Relaxed structures: HfRh6Ge3P

One point defect at a time was put into HfRh6Ge3P: Hf-on-Ge antisite; Rh vacancy (11-fold site); H interstitial. The perfect cell has 33 atoms. Its lattice was held, and the atoms relaxed.

HfRh6Ge3P (P-6m2), relaxed in r2SCAN:
{"group": "P-6m2", "cell": {"a": 7.038, "c": 3.758}, "sites": [["Ge", "3k", 0.1941, 0.3882, 0.5], ["Hf", "1a", 0, 0, 0], ["P", "1e", "2/3", "1/3", 0], ["Rh", "3j", 0.0543, 0.5272, 0], ["Rh", "3k", 0.397, 0.1985, 0.5]]}

HfRh6Ge3P (P-6m2), relaxed in PBEsol:
{"group": "P-6m2", "cell": {"a": 7.006, "c": 3.742}, "sites": [["Ge", "3k", 0.1943, 0.3886, 0.5], ["Hf", "1a", 0, 0, 0], ["P", "1e", "2/3", "1/3", 0], ["Rh", "3j", 0.0546, 0.5273, 0], ["Rh", "3k", 0.3986, 0.1993, 0.5]]}

A neutral Hf-on-Ge antisite in HfRh6Ge3P (P-6m2), 33-atom cell, relaxed in r2SCAN:
33
Lattice="-3.5188 6.0948 3.7577 -3.5188 -6.0948 3.7577 7.0376 0 3.7577" pbc="T T T"
Rh 1.475 -3.105 3.705
Rh -1.471 -3.217 3.757
P -3.496 -2.021 3.763
Hf 0.071 -0.041 3.758
Rh -3.518 0.339 3.761
Rh 3.427 0.275 3.81
Rh -2.053 2.878 3.755
P 0.002 4.039 3.752
Ge -1.5 -4.901 5.648
Hf 1.367 -4.852 5.637
Rh -3.521 -3.655 5.637
Rh 3.525 -3.628 5.634
Ge -0.024 -2.345 5.625
Rh -4.968 -1.195 5.637
Rh -2.114 -1.218 5.636
Rh 4.933 -1.196 5.633
Ge -5.003 1.202 5.613
Ge -2.025 1.17 5.645
Ge 5.012 1.169 5.628
Rh -0.016 2.421 5.64
Ge -3.538 3.729 5.621
Rh -1.438 4.915 5.558
Rh 1.386 4.856 5.639
Rh 2.062 -1.212 5.715
Ge 2.039 1.199 5.652
Ge 3.495 3.732 5.66
Rh -3.543 0.325 7.448
Rh -1.468 -3.212 7.516
Hf -6.861 -0.062 7.541
Hf 0.142 -0.122 7.49
Rh 2.056 2.876 7.515
P 0.025 4.049 7.515
Rh 1.466 -3.188 7.583

A neutral Hf-on-Ge antisite in HfRh6Ge3P (P-6m2), 33-atom cell, relaxed in PBEsol:
33
Lattice="-3.5029 6.0673 3.7418 -3.5029 -6.0673 3.7418 7.0059 0 3.7418" pbc="T T T"
Rh -1.463 -3.198 3.74
Rh 1.464 -3.099 3.691
P -3.484 -2.011 3.749
Hf 0.055 -0.032 3.742
Rh -3.498 0.337 3.745
Rh -2.041 2.86 3.739
Rh 2.039 2.866 3.743
P 0 4.023 3.735
Rh 3.416 0.282 3.793
Hf -3.343 6.011 3.779
Rh -1.421 4.882 5.543
Ge -1.485 -4.88 5.622
Hf 1.378 -4.84 5.613
Rh -3.504 -3.635 5.608
Rh 3.514 -3.602 5.611
Ge -0.019 -2.341 5.603
Rh -4.927 -1.2 5.613
Rh -2.107 -1.215 5.617
Rh 4.907 -1.193 5.607
Ge -4.982 1.19 5.59
Ge -2.026 1.169 5.622
Ge 2.033 1.194 5.629
Ge 4.981 1.17 5.603
Rh -0.017 2.414 5.619
Ge -3.52 3.709 5.596
Ge 3.484 3.719 5.636
Rh 1.374 4.825 5.615
Rh 2.067 -1.211 5.683
Hf 0.129 -0.11 7.447
Rh -3.534 0.326 7.422
Rh 1.454 -3.17 7.546
Rh 2.048 2.862 7.484
P 0.021 4.033 7.484

A neutral Rh vacancy (11-fold site) in HfRh6Ge3P (P-6m2), 33-atom cell, relaxed in r2SCAN:
32
Lattice="-3.5188 6.0948 3.7577 -3.5188 -6.0948 3.7577 7.0376 0 3.7577" pbc="T T T"
Rh -2.008 -1.212 2.24
Hf 0.064 0.168 3.683
P 3.535 -2.025 3.827
Hf 6.924 -0.14 3.832
Rh 3.579 0.325 3.761
Rh -2.011 2.833 3.754
Rh -3.473 -3.75 5.276
Rh -2.079 -1.236 5.339
Ge -1.412 -4.941 5.513
Ge -0.005 -2.347 5.507
Rh 2.141 -1.227 5.594
Ge -2.018 1.157 5.616
Ge 2.055 1.206 5.591
Ge 4.985 1.185 5.637
Rh -1.372 4.855 5.637
Rh 1.449 4.856 5.605
Ge 1.508 -4.926 5.657
Rh -4.905 -1.241 5.679
Rh 0.038 2.412 5.668
Ge 3.502 3.712 5.682
Ge -5.008 1.178 5.766
Ge -3.464 3.693 5.76
Rh 3.55 -3.676 5.934
Rh -1.574 -3.254 7.354
P -3.516 -2.049 7.446
Rh 1.286 -3.12 7.519
P 3.306 -1.908 7.515
Hf 0.017 -0.01 7.515
Rh -3.465 0.329 7.485
Rh 3.345 0.446 7.511
Rh -2.017 2.837 7.546
Rh 2.031 2.99 7.677

A neutral Rh vacancy (11-fold site) in HfRh6Ge3P (P-6m2), 33-atom cell, relaxed in PBEsol:
32
Lattice="-3.5029 6.0673 3.7418 -3.5029 -6.0673 3.7418 7.0059 0 3.7418" pbc="T T T"
Rh -2.024 -1.213 2.193
Hf 0.084 0.173 3.675
Rh 3.546 0.329 3.744
Rh -2.015 2.832 3.74
P 3.528 -2.015 3.816
Rh -3.465 -3.708 5.291
Rh -2.083 -1.235 5.338
Ge -1.408 -4.905 5.473
Ge -0.01 -2.345 5.47
Ge 1.499 -4.905 5.639
Rh 2.126 -1.218 5.573
Ge -2.008 1.154 5.587
Ge 2.049 1.208 5.579
Ge 4.963 1.179 5.613
Rh 0.036 2.419 5.634
Ge 3.481 3.688 5.647
Rh -1.37 4.836 5.613
Rh 1.426 4.827 5.591
Rh -4.889 -1.232 5.652
Ge -4.98 1.181 5.755
Ge -3.462 3.672 5.752
Rh 3.531 -3.646 5.888
Rh -1.547 -3.234 7.331
P -3.497 -2.048 7.41
Rh 1.291 -3.118 7.481
P 3.308 -1.91 7.484
Hf 0.012 -0.007 7.484
Rh -3.437 0.318 7.456
Rh 3.346 0.441 7.486
Rh -1.994 2.817 7.511
Rh 2.027 2.956 7.636
Hf 3.396 5.908 7.551

A neutral H interstitial in HfRh6Ge3P (P-6m2), 33-atom cell, relaxed in r2SCAN:
34
Lattice="-3.5188 6.0948 3.7577 -3.5188 -6.0948 3.7577 7.0376 0 3.7577" pbc="T T T"
Rh -1.495 -3.228 3.741
Hf -0.048 -0.002 3.719
Rh -3.439 0.273 3.723
Rh 3.377 0.365 3.772
Rh -2.059 2.875 3.762
P -0.008 4.064 3.788
Rh 4.984 -1.21 5.467
Rh 3.518 -3.708 5.635
Ge -0.01 -2.356 5.633
Rh -4.935 -1.225 5.62
Rh -2.092 -1.219 5.637
Ge 1.989 1.138 5.637
Ge -4.934 1.163 5.594
Ge -2.036 1.153 5.64
Ge 4.975 1.188 5.612
Rh -0.025 2.428 5.62
Ge -3.517 3.692 5.618
Rh -1.443 4.884 5.638
Ge -1.45 -4.871 5.679
Ge 1.448 -4.908 5.655
Rh -3.519 -3.678 5.653
Rh 2.099 -1.251 5.653
Ge 3.526 3.698 5.661
Rh 1.453 4.905 5.806
Rh 1.47 -3.237 7.511
Rh -1.474 -3.131 7.55
P 3.525 -2.055 7.485
Hf -6.759 0.15 7.515
Rh -3.534 0.304 7.532
Rh 2.014 2.726 7.501
Rh -2.09 2.846 7.515
P -0.094 3.998 7.515
H 2.04 5.23 7.515
Hf -0.017 -0.057 7.554

A neutral H interstitial in HfRh6Ge3P (P-6m2), 33-atom cell, relaxed in PBEsol:
34
Lattice="-3.5029 6.0673 3.7418 -3.5029 -6.0673 3.7418 7.0059 0 3.7418" pbc="T T T"
Rh -1.483 -3.212 3.726
Hf -0.029 -0.008 3.719
Rh -3.438 0.281 3.711
Rh -2.047 2.864 3.744
Rh 3.384 0.353 3.754
P -0.006 4.044 3.764
Rh 4.945 -1.211 5.477
Ge -1.443 -4.857 5.648
Ge 1.445 -4.888 5.632
Rh -3.5 -3.652 5.628
Rh 3.503 -3.676 5.609
Ge -0.009 -2.353 5.614
Rh -4.903 -1.221 5.598
Rh -2.091 -1.218 5.613
Rh 2.095 -1.245 5.624
Ge 1.999 1.143 5.613
Ge -4.918 1.162 5.577
Ge -2.034 1.152 5.612
Ge 4.958 1.181 5.593
Rh -0.021 2.42 5.601
Ge -3.501 3.68 5.594
Ge 3.511 3.687 5.633
Rh -1.423 4.855 5.616
Rh 1.433 4.872 5.749
Rh 1.466 -3.221 7.482
Rh -1.466 -3.134 7.514
P 3.509 -2.044 7.461
Hf -0.012 -0.037 7.506
Hf -6.754 0.134 7.484
Rh -3.514 0.306 7.499
Rh 2.007 2.738 7.471
Rh -2.08 2.833 7.484
P -0.087 3.984 7.484
H 1.982 5.178 7.484
